Relaxed structures: R-3c Zr3O(10-11) on Fm-3m Cu(100)

3 cells of Zr3O(10-11) on 14 of Cu(100), with [1-210] along [01-3]; the film is strained by +0.8% and −3.8% in the plane and +1.5% along its normal. The learned potential PET-MAD placed the film on the substrate, for up to three pairs of terminations. DFT then relaxed up to 6 Å on each side of the interface, with the rest of the substrate held and the rest of the film rigid, and the same atoms of each slab alone.

The interface (98 Cu, 15 O and 45 Zr atoms), relaxed in r2SCAN+rVV10:
158
Lattice="2.5239 5.0479 0 -15.1436 5.0479 0 0 0 35.84" pbc="T T F"
Cu -5.048 2.523 6.509
Cu -2.524 2.523 6.509
Cu 0 2.523 6.509
Cu -12.62 5.047 6.509
Cu -10.096 5.047 6.509
Cu -7.572 5.047 6.509
Cu -5.048 5.047 6.509
Cu -2.524 5.047 6.509
Cu 0 5.047 6.509
Cu 2.524 5.047 6.509
Cu -12.62 7.571 6.509
Cu -10.096 7.571 6.509
Cu -7.572 7.571 6.509
Cu -5.048 7.571 6.509
Cu -1.263 1.261 8.227
Cu -8.834 3.784 8.227
Cu -6.311 3.785 8.227
Cu -3.787 3.785 8.227
Cu -1.263 3.785 8.227
Cu 1.261 3.784 8.227
Cu -13.882 6.308 8.227
Cu -11.358 6.308 8.227
Cu -8.834 6.308 8.227
Cu -6.311 6.308 8.227
Cu -3.787 6.308 8.227
Cu -1.263 6.308 8.227
Cu -11.358 8.832 8.227
Cu -8.834 8.832 8.227
Cu 0.001 0.001 10.004
Cu -7.571 2.525 10.004
Cu -5.047 2.525 10.004
Cu -2.523 2.525 10.004
Cu 0.001 2.525 10.004
Cu -12.619 5.049 10.004
Cu -10.095 5.049 10.004
Cu -7.571 5.049 10.004
Cu -5.047 5.049 10.004
Cu -2.523 5.049 10.004
Cu 0.001 5.049 10.004
Cu -12.619 7.573 10.004
Cu -10.095 7.573 10.004
Cu -7.571 7.573 10.004
Cu -3.786 1.262 11.758
Cu -1.262 1.262 11.758
Cu -11.358 3.786 11.758
Cu -8.834 3.786 11.758
Cu -6.31 3.786 11.758
Cu -3.786 3.786 11.758
Cu -1.262 3.786 11.758
Cu 1.262 3.786 11.758
Cu -13.882 6.31 11.758
Cu -11.358 6.31 11.758
Cu -8.834 6.31 11.758
Cu -6.31 6.31 11.758
Cu -3.786 6.31 11.758
Cu -11.358 8.834 11.758
Cu -5.037 2.489 13.536
Cu -2.551 2.496 13.55
Cu -2.537 5.045 13.537
Cu -0.034 5.048 13.544
Cu 2.493 5.043 13.541
Cu -12.622 5.058 13.546
Cu -10.095 5.063 13.503
Cu -7.533 5.066 13.478
Cu -5 5.053 13.496
Cu -4.997 7.54 13.503
Cu -7.559 7.573 13.517
Cu -0.031 2.513 13.553
Cu -12.633 7.563 13.557
Cu -10.08 7.573 13.564
Cu -8.763 3.791 15.151
Cu -6.261 3.82 15.184
Cu -8.743 6.262 15.247
Cu -3.828 3.818 15.302
Cu -1.356 3.752 15.301
Cu 1.172 3.8 15.323
Cu -11.272 3.851 15.33
Cu -13.941 6.306 15.309
Cu -6.162 6.276 15.268
Cu -11.36 8.843 15.262
Cu -1.331 1.219 15.372
Cu -11.333 6.256 15.351
Cu -1.355 6.256 15.359
Cu -3.738 6.299 15.499
Cu -7.497 2.798 16.948
Cu -7.384 7.496 16.877
Cu -12.63 7.592 16.943
Cu -10.008 7.567 16.874
Cu -2.708 2.45 16.998
Cu -0.098 2.528 17.112
Cu 2.473 4.979 17.089
Cu -12.799 5.077 17.146
Cu -9.509 4.949 17.156
Cu -0.32 4.927 17.16
Cu -7.125 5.097 17.194
Cu -5.142 3.457 17.358
Cu -2.799 4.802 17.379
Cu -11.201 3.76 18.329
Zr -5.031 5.915 18.601
Zr -11.018 6.304 18.867
Zr -1.497 1.036 18.993
Zr -4.505 1.682 19.183
Zr -13.862 6.891 19.331
Zr -8.029 6.557 19.414
O -6.065 7.53 19.824
O -2.668 2.621 19.942
Zr -6.751 3.671 20.033
O -12.001 7.812 20.033
Zr -0.868 3.873 20.105
Zr -10.263 9.033 20.301
Zr -9.71 4.159 20.885
Zr -3.805 4.223 20.901
Zr 2.021 4.249 21.149
Zr -5.936 6.386 21.666
Zr -2.624 1.417 21.788
Zr -11.815 6.495 21.81
O -5.727 4.191 22.064
O -11.591 4.258 22.141
O 0.101 4.238 22.179
Zr -5.523 2.006 22.549
Zr 0.319 1.99 22.558
Zr -8.886 7.083 22.569
Zr -7.638 4.226 23.271
Zr -1.765 4.239 23.331
Zr -10.972 9.298 23.392
Zr -4.702 4.746 24.05
Zr -10.563 4.747 24.064
Zr 1.176 4.741 24.125
O -14.569 5.846 24.513
O -8.68 5.846 24.513
O -2.791 5.846 24.513
Zr -3.386 1.875 24.926
Zr -12.64 6.923 24.926
Zr -6.751 6.923 24.926
Zr -6.332 2.416 25.701
Zr -0.442 2.416 25.701
Zr -9.697 7.464 25.701
Zr -8.465 4.611 26.412
Zr -2.576 4.611 26.412
Zr -11.831 9.658 26.412
O -2.346 2.436 26.863
O -11.6 7.484 26.863
O -5.711 7.484 26.863
Zr -11.424 5.295 27.342
Zr -5.535 5.295 27.342
Zr 0.354 5.295 27.342
Zr -4.263 2.435 28.007
Zr -13.517 7.483 28.007
Zr -7.628 7.483 28.007
Zr -7.123 3.048 28.748
Zr -1.234 3.048 28.748
Zr -10.489 8.096 28.748
O -11.155 3.968 29.179
O -5.266 3.968 29.179
O 0.623 3.968 29.179
Zr -9.402 5.059 29.402
Zr -3.513 5.059 29.402
Zr 2.376 5.059 29.402

The strained slab of R-3c Zr3O(10-11) alone (15 O and 45 Zr atoms), relaxed in r2SCAN+rVV10:
60
Lattice="2.5239 5.0479 0 -15.1436 5.0479 0 0 0 24" pbc="T T F"
Zr -1.75 0.85 6.712
Zr -11.004 5.898 6.712
Zr -5.115 5.898 6.712
Zr -4.761 1.661 7.414
Zr -14.015 6.709 7.414
Zr -8.126 6.709 7.414
O -2.726 2.535 7.648
O -11.98 7.583 7.648
O -6.091 7.583 7.648
Zr -6.808 3.738 8.078
Zr -0.919 3.738 8.078
Zr -10.173 8.786 8.078
Zr -9.732 4.157 8.867
Zr -3.843 4.157 8.867
Zr 2.047 4.157 8.867
Zr -2.592 1.336 9.587
Zr -11.846 6.384 9.587
Zr -5.957 6.384 9.587
O -11.631 4.192 10.048
O -5.741 4.192 10.048
O 0.148 4.192 10.048
Zr -5.534 1.996 10.497
Zr 0.355 1.996 10.497
Zr -8.899 7.044 10.497
Zr -7.655 4.205 11.209
Zr -1.765 4.205 11.209
Zr -11.02 9.253 11.209
Zr -10.592 4.721 11.982
Zr -4.703 4.721 11.981
Zr 1.186 4.721 11.982
O -14.559 5.816 12.41
O -8.669 5.816 12.41
O -2.78 5.816 12.41
Zr -3.375 1.846 12.823
Zr -12.63 6.893 12.823
Zr -6.74 6.893 12.823
Zr -6.321 2.386 13.598
Zr -0.431 2.386 13.598
Zr -9.686 7.434 13.598
Zr -8.454 4.58 14.31
Zr -2.565 4.581 14.31
Zr -11.82 9.628 14.31
O -2.335 2.406 14.761
O -11.589 7.454 14.761
O -5.7 7.454 14.761
Zr -11.413 5.266 15.239
Zr -5.524 5.266 15.239
Zr 0.365 5.266 15.239
Zr -4.252 2.405 15.904
Zr -13.506 7.453 15.904
Zr -7.617 7.453 15.904
Zr -7.113 3.018 16.645
Zr -1.224 3.018 16.645
Zr -10.478 8.066 16.645
O -11.145 3.938 17.076
O -5.255 3.938 17.076
O 0.634 3.938 17.076
Zr -9.391 5.029 17.299
Zr -3.502 5.029 17.299
Zr 2.387 5.029 17.299

The interface (98 Cu, 15 O and 45 Zr atoms), relaxed in r2SCAN+rVV10:
158
Lattice="2.5239 5.0479 0 -15.1436 5.0479 0 0 0 38.4" pbc="T T F"
Cu -5.048 2.523 7.675
Cu -2.524 2.523 7.675
Cu 0 2.523 7.675
Cu -12.62 5.047 7.675
Cu -10.096 5.047 7.675
Cu -7.572 5.047 7.675
Cu -5.048 5.047 7.675
Cu -2.524 5.047 7.675
Cu 0 5.047 7.675
Cu 2.524 5.047 7.675
Cu -12.62 7.571 7.675
Cu -10.096 7.571 7.675
Cu -7.572 7.571 7.675
Cu -5.048 7.571 7.675
Cu -1.263 1.261 9.393
Cu -8.834 3.784 9.393
Cu -6.311 3.785 9.393
Cu -3.787 3.785 9.393
Cu -1.263 3.785 9.393
Cu 1.261 3.784 9.393
Cu -13.882 6.308 9.393
Cu -11.358 6.308 9.393
Cu -8.834 6.308 9.393
Cu -6.311 6.308 9.393
Cu -3.787 6.308 9.393
Cu -1.263 6.308 9.393
Cu -11.358 8.832 9.393
Cu -8.834 8.832 9.393
Cu 0.001 0.001 11.171
Cu -7.571 2.525 11.171
Cu -5.047 2.525 11.171
Cu -2.523 2.525 11.171
Cu 0.001 2.525 11.171
Cu -12.619 5.049 11.171
Cu -10.095 5.049 11.171
Cu -7.571 5.049 11.171
Cu -5.047 5.049 11.171
Cu -2.523 5.049 11.171
Cu 0.001 5.049 11.171
Cu -12.619 7.573 11.171
Cu -10.095 7.573 11.171
Cu -7.571 7.573 11.171
Cu -3.786 1.262 12.924
Cu -1.262 1.262 12.924
Cu -11.358 3.786 12.924
Cu -8.834 3.786 12.924
Cu -6.31 3.786 12.924
Cu -3.786 3.786 12.924
Cu -1.262 3.786 12.924
Cu 1.262 3.786 12.924
Cu -13.882 6.31 12.924
Cu -11.358 6.31 12.924
Cu -8.834 6.31 12.924
Cu -6.31 6.31 12.924
Cu -3.786 6.31 12.924
Cu -11.358 8.834 12.924
Cu -12.619 5.068 14.649
Cu -10.089 7.539 14.636
Cu -0.016 0.035 14.682
Cu -5.041 2.511 14.745
Cu -2.541 2.548 14.729
Cu -0.014 2.545 14.695
Cu -10.082 5.024 14.694
Cu -7.553 5.021 14.699
Cu -5.04 5.025 14.745
Cu -0.017 5.081 14.712
Cu -5.026 7.521 14.707
Cu -12.638 7.602 14.654
Cu -7.55 7.554 14.679
Cu -2.533 5.059 14.75
Cu -11.318 8.831 16.331
Cu -11.38 6.346 16.387
Cu -8.816 6.308 16.425
Cu -13.838 6.36 16.409
Cu -8.909 8.79 16.356
Cu -3.767 1.304 16.542
Cu -1.251 1.295 16.502
Cu -8.779 3.715 16.457
Cu -6.34 3.724 16.489
Cu -1.229 3.788 16.484
Cu 1.248 3.824 16.456
Cu -6.349 6.305 16.502
Cu -3.782 3.787 16.609
Cu -3.813 6.279 16.6
Cu -10.157 4.982 17.844
Cu -14.95 5.011 17.983
Cu -12.559 7.592 18.13
Cu -5.311 5.009 18.226
Cu -7.729 7.582 18.212
Cu 0.136 2.583 18.326
Cu -2.371 5.007 18.279
Cu 0.023 5.071 18.344
Cu -10.169 7.735 18.276
Cu -5.091 2.519 18.361
Cu -2.369 2.532 18.363
Cu -7.663 2.565 18.433
Cu -7.701 5.043 18.452
Cu -12.519 5.135 18.526
Zr -9.858 5.826 20.124
Zr -0.703 0.799 20.161
Zr -3.932 5.825 20.172
Zr -3.663 1.673 20.727
O -9.942 3.752 20.743
Zr -6.92 6.734 20.708
O -4.092 3.757 20.828
O 1.808 3.777 20.771
Zr -12.972 6.749 20.771
Zr -6.138 3.749 21.087
Zr -0.242 3.77 21.184
Zr -9.424 8.814 21.215
Zr -2.943 4.232 22.518
Zr -8.816 4.279 22.461
Zr -12.203 9.291 22.483
O -12.789 5.376 22.626
O -6.884 5.392 22.637
O -1.016 5.376 22.66
Zr -1.631 1.437 23.088
Zr -10.874 6.484 23.077
Zr -4.985 6.499 23.095
Zr -4.544 1.882 23.88
Zr -13.791 6.938 23.88
Zr -7.902 6.956 23.866
Zr -12.454 4.174 24.535
Zr -6.559 4.178 24.527
Zr -0.664 4.173 24.546
O -0.538 1.992 25.026
O -9.792 7.04 25.025
O -3.906 7.047 25.031
Zr -9.571 4.858 25.506
Zr -3.682 4.858 25.506
Zr 2.207 4.858 25.506
Zr -2.421 2.025 26.207
Zr -11.675 7.072 26.207
Zr -5.786 7.073 26.207
Zr -5.355 2.563 26.986
Zr 0.534 2.563 26.986
Zr -8.72 7.611 26.986
O -9.344 3.647 27.399
O -3.455 3.647 27.399
O -12.71 8.694 27.399
Zr -13.331 4.742 27.793
Zr -7.442 4.742 27.793
Zr -1.552 4.742 27.793
Zr -10.405 5.241 28.642
Zr -4.516 5.241 28.642
Zr 1.373 5.241 28.642
Zr -3.198 2.437 29.294
Zr -12.452 7.485 29.294
Zr -6.563 7.485 29.294
O -12.336 5.303 29.759
O -6.447 5.303 29.759
O -0.558 5.303 29.759
Zr -6.065 3.056 30.094
Zr -0.175 3.056 30.094
Zr -9.43 8.104 30.094
Zr -14.199 5.045 30.758
Zr -8.31 5.045 30.758
Zr -2.421 5.045 30.758

The strained slab of R-3c Zr3O(10-11) alone (15 O and 45 Zr atoms), relaxed in r2SCAN+rVV10:
60
Lattice="2.5239 5.0479 0 -15.1436 5.0479 0 0 0 24" pbc="T T F"
Zr -0.713 0.753 6.643
Zr -9.968 5.801 6.643
Zr -4.079 5.801 6.643
O -9.918 3.743 6.953
O -4.029 3.744 6.953
O 1.86 3.743 6.953
Zr -3.775 1.651 7.391
Zr -13.03 6.698 7.391
Zr -7.141 6.698 7.391
Zr -5.835 3.803 8.085
Zr 0.054 3.803 8.085
Zr -9.2 8.851 8.085
Zr -8.752 4.283 8.811
Zr -2.862 4.283 8.811
Zr -12.117 9.331 8.811
O -12.775 5.408 9.223
O -6.886 5.408 9.223
O -0.997 5.408 9.223
Zr -1.578 1.409 9.621
Zr -10.832 6.457 9.621
Zr -4.943 6.457 9.621
Zr -4.535 1.982 10.435
Zr -13.79 7.03 10.435
Zr -7.901 7.03 10.435
Zr -6.67 4.173 11.154
Zr -0.781 4.173 11.154
Zr -10.035 9.221 11.154
O -0.555 1.966 11.6
O -9.81 7.014 11.6
O -3.92 7.014 11.6
Zr -9.594 4.809 12.07
Zr -3.705 4.809 12.07
Zr 2.184 4.809 12.07
Zr -2.444 1.976 12.771
Zr -11.698 7.024 12.771
Zr -5.809 7.024 12.771
Zr -5.378 2.514 13.549
Zr 0.511 2.514 13.549
Zr -8.743 7.562 13.549
O -9.367 3.598 13.963
O -3.478 3.598 13.963
O -12.733 8.646 13.963
Zr -13.354 4.694 14.357
Zr -7.465 4.694 14.357
Zr -1.575 4.694 14.357
Zr -10.428 5.193 15.206
Zr -4.539 5.193 15.206
Zr 1.35 5.193 15.206
Zr -3.221 2.388 15.858
Zr -12.476 7.436 15.858
Zr -6.586 7.436 15.858
O -12.359 5.255 16.323
O -6.47 5.255 16.323
O -0.581 5.255 16.323
Zr -6.088 3.007 16.658
Zr -0.199 3.007 16.658
Zr -9.453 8.055 16.658
Zr -14.223 4.997 17.322
Zr -8.333 4.997 17.322
Zr -2.444 4.997 17.322

The interface (98 Cu, 15 O and 45 Zr atoms), relaxed in r2SCAN+rVV10:
158
Lattice="2.5239 5.0479 0 -15.1436 5.0479 0 0 0 38.4" pbc="T T F"
Cu -5.048 2.523 7.629
Cu -2.524 2.523 7.629
Cu 0 2.523 7.629
Cu -12.62 5.047 7.629
Cu -10.096 5.047 7.629
Cu -7.572 5.047 7.629
Cu -5.048 5.047 7.629
Cu -2.524 5.047 7.629
Cu 0 5.047 7.629
Cu 2.524 5.047 7.629
Cu -12.62 7.571 7.629
Cu -10.096 7.571 7.629
Cu -7.572 7.571 7.629
Cu -5.048 7.571 7.629
Cu -1.263 1.261 9.347
Cu -8.834 3.784 9.347
Cu -6.311 3.785 9.347
Cu -3.787 3.785 9.347
Cu -1.263 3.785 9.347
Cu 1.261 3.784 9.347
Cu -13.882 6.308 9.347
Cu -11.358 6.308 9.347
Cu -8.834 6.308 9.347
Cu -6.311 6.308 9.347
Cu -3.787 6.308 9.347
Cu -1.263 6.308 9.347
Cu -11.358 8.832 9.347
Cu -8.834 8.832 9.347
Cu 0.001 0.001 11.124
Cu -7.571 2.525 11.124
Cu -5.047 2.525 11.124
Cu -2.523 2.525 11.124
Cu 0.001 2.525 11.124
Cu -12.619 5.049 11.124
Cu -10.095 5.049 11.124
Cu -7.571 5.049 11.124
Cu -5.047 5.049 11.124
Cu -2.523 5.049 11.124
Cu 0.001 5.049 11.124
Cu -12.619 7.573 11.124
Cu -10.095 7.573 11.124
Cu -7.571 7.573 11.124
Cu -3.786 1.262 12.878
Cu -1.262 1.262 12.878
Cu -11.358 3.786 12.878
Cu -8.834 3.786 12.878
Cu -6.31 3.786 12.878
Cu -3.786 3.786 12.878
Cu -1.262 3.786 12.878
Cu 1.262 3.786 12.878
Cu -13.882 6.31 12.878
Cu -11.358 6.31 12.878
Cu -8.834 6.31 12.878
Cu -6.31 6.31 12.878
Cu -3.786 6.31 12.878
Cu -11.358 8.834 12.878
Cu -2.537 2.497 14.628
Cu 0.009 2.477 14.612
Cu 0 5.027 14.627
Cu -12.588 5.051 14.609
Cu -2.547 5.057 14.648
Cu -12.601 7.517 14.617
Cu -10.036 7.541 14.638
Cu -12.621 10.08 14.601
Cu -5.083 2.526 14.676
Cu -7.606 2.553 14.707
Cu -10.07 5.072 14.661
Cu -7.598 5.093 14.707
Cu -5.072 5.066 14.684
Cu -7.557 7.596 14.699
Cu -11.374 8.803 16.241
Cu -1.251 3.709 16.338
Cu 1.257 3.693 16.323
Cu -1.189 1.195 16.393
Cu -3.775 3.773 16.391
Cu -11.417 3.864 16.385
Cu -13.798 6.207 16.4
Cu -1.253 6.252 16.376
Cu -6.364 3.809 16.464
Cu -11.196 6.338 16.476
Cu -6.328 6.316 16.489
Cu -3.819 6.316 16.519
Cu -8.952 3.992 16.562
Cu -8.744 6.459 16.742
Cu -2.476 2.415 18.035
Cu -7.785 2.638 18.101
Cu 0.015 4.89 18.055
Cu -12.699 7.496 18.125
Cu -12.533 9.903 18.053
Cu -4.915 2.443 18.175
Cu 0.085 2.426 18.217
Cu -4.996 4.834 18.247
Cu -2.43 4.952 18.166
Cu -10.423 8.068 18.274
Cu -12.074 5.178 18.389
Cu -7.966 8.251 18.539
Cu -7.066 5.971 18.834
Zr -9.72 5.866 19.362
Cu -13.77 5.829 19.817
O -1.614 2.603 19.917
O -7.246 2.961 19.965
Zr -3.826 6.215 20.067
Zr -1.248 0.646 20.178
Zr -3.489 3.073 20.6
Zr -12.327 7.872 20.744
Zr -6.556 8.045 20.782
Zr -6.18 4.31 21.038
Zr -9.43 8.851 21.111
O -10.304 6.963 21.151
Zr -0.334 3.411 21.384
O 1.653 4.413 21.872
O -10.095 4.59 21.92
O -4.148 4.795 21.85
Zr -14.108 5.583 22.414
Zr -8.284 5.8 22.378
Zr -2.215 5.613 22.463
Zr -11.146 6.287 23.093
Zr -1.84 1.147 23.197
Zr -5.235 6.351 23.171
Zr -4.082 3.386 23.718
Zr -9.969 3.415 23.817
Zr -13.322 8.347 23.802
O -13.039 6.157 24.295
O -7.169 6.246 24.261
O -1.249 6.23 24.322
Zr -6.951 4.015 24.734
Zr -1.055 3.987 24.789
Zr -10.304 9.02 24.774
Zr 0.186 1.153 25.481
Zr -9.069 6.201 25.481
Zr -3.179 6.201 25.481
Zr -2.757 1.692 26.219
Zr -12.012 6.74 26.219
Zr -6.123 6.74 26.219
O -6.739 2.779 26.651
O -0.85 2.779 26.651
O -10.104 7.827 26.651
Zr -10.705 3.839 27.128
Zr -4.816 3.839 27.128
Zr 1.073 3.839 27.128
Zr -7.77 4.404 27.868
Zr -1.881 4.404 27.868
Zr -11.135 9.452 27.868
Zr -0.679 1.56 28.533
Zr -9.934 6.608 28.533
Zr -4.044 6.608 28.533
O -9.675 4.439 29.045
O -3.786 4.439 29.045
O 2.103 4.439 29.045
Zr -3.5 2.121 29.549
Zr -12.755 7.169 29.549
Zr -6.866 7.169 29.549
Zr -11.647 4.159 30.131
Zr -5.758 4.159 30.131
Zr 0.131 4.159 30.131
Zr -14.53 5.086 30.832
Zr -8.641 5.086 30.832
Zr -2.752 5.086 30.832

The strained slab of R-3c Zr3O(10-11) alone (15 O and 45 Zr atoms), relaxed in r2SCAN+rVV10:
60
Lattice="2.5239 5.0479 0 -15.1436 5.0479 0 0 0 25.6" pbc="T T F"
O -7.418 2.582 7.189
O -1.528 2.582 7.189
O -10.783 7.63 7.189
Zr -0.89 0.765 7.674
Zr -10.145 5.813 7.674
Zr -4.256 5.812 7.674
Zr -3.246 2.863 8.326
Zr -12.5 7.911 8.326
Zr -6.611 7.911 8.326
Zr -6.207 3.594 8.73
Zr -0.318 3.594 8.73
Zr -9.572 8.642 8.73
O -10.104 4.538 9.447
O -4.215 4.538 9.447
O 1.674 4.538 9.447
Zr -14.069 5.615 9.95
Zr -8.18 5.615 9.95
Zr -2.291 5.615 9.95
Zr -1.88 1.176 10.639
Zr -11.134 6.224 10.639
Zr -5.245 6.224 10.639
Zr -9.96 3.325 11.332
Zr -4.071 3.325 11.332
Zr -13.325 8.373 11.332
O -13.042 6.149 11.84
O -7.152 6.149 11.84
O -1.263 6.15 11.84
Zr -6.944 3.929 12.296
Zr -1.055 3.929 12.296
Zr -10.309 8.977 12.296
Zr 0.189 1.088 13.013
Zr -9.065 6.136 13.013
Zr -3.176 6.136 13.013
Zr -2.754 1.627 13.752
Zr -12.009 6.675 13.752
Zr -6.12 6.675 13.752
O -6.736 2.714 14.184
O -0.847 2.714 14.184
O -10.101 7.762 14.184
Zr -10.702 3.774 14.661
Zr -4.813 3.775 14.661
Zr 1.076 3.775 14.661
Zr -7.767 4.339 15.4
Zr -1.877 4.339 15.4
Zr -11.132 9.387 15.4
Zr -0.676 1.495 16.066
Zr -9.93 6.543 16.066
Zr -4.041 6.543 16.066
O -9.672 4.374 16.577
O -3.783 4.374 16.577
O 2.107 4.374 16.577
Zr -3.497 2.057 17.082
Zr -12.752 7.104 17.082
Zr -6.862 7.104 17.082
Zr -11.644 4.094 17.663
Zr -5.755 4.094 17.663
Zr 0.134 4.094 17.663
Zr -14.527 5.021 18.365
Zr -8.638 5.021 18.365
Zr -2.749 5.021 18.365
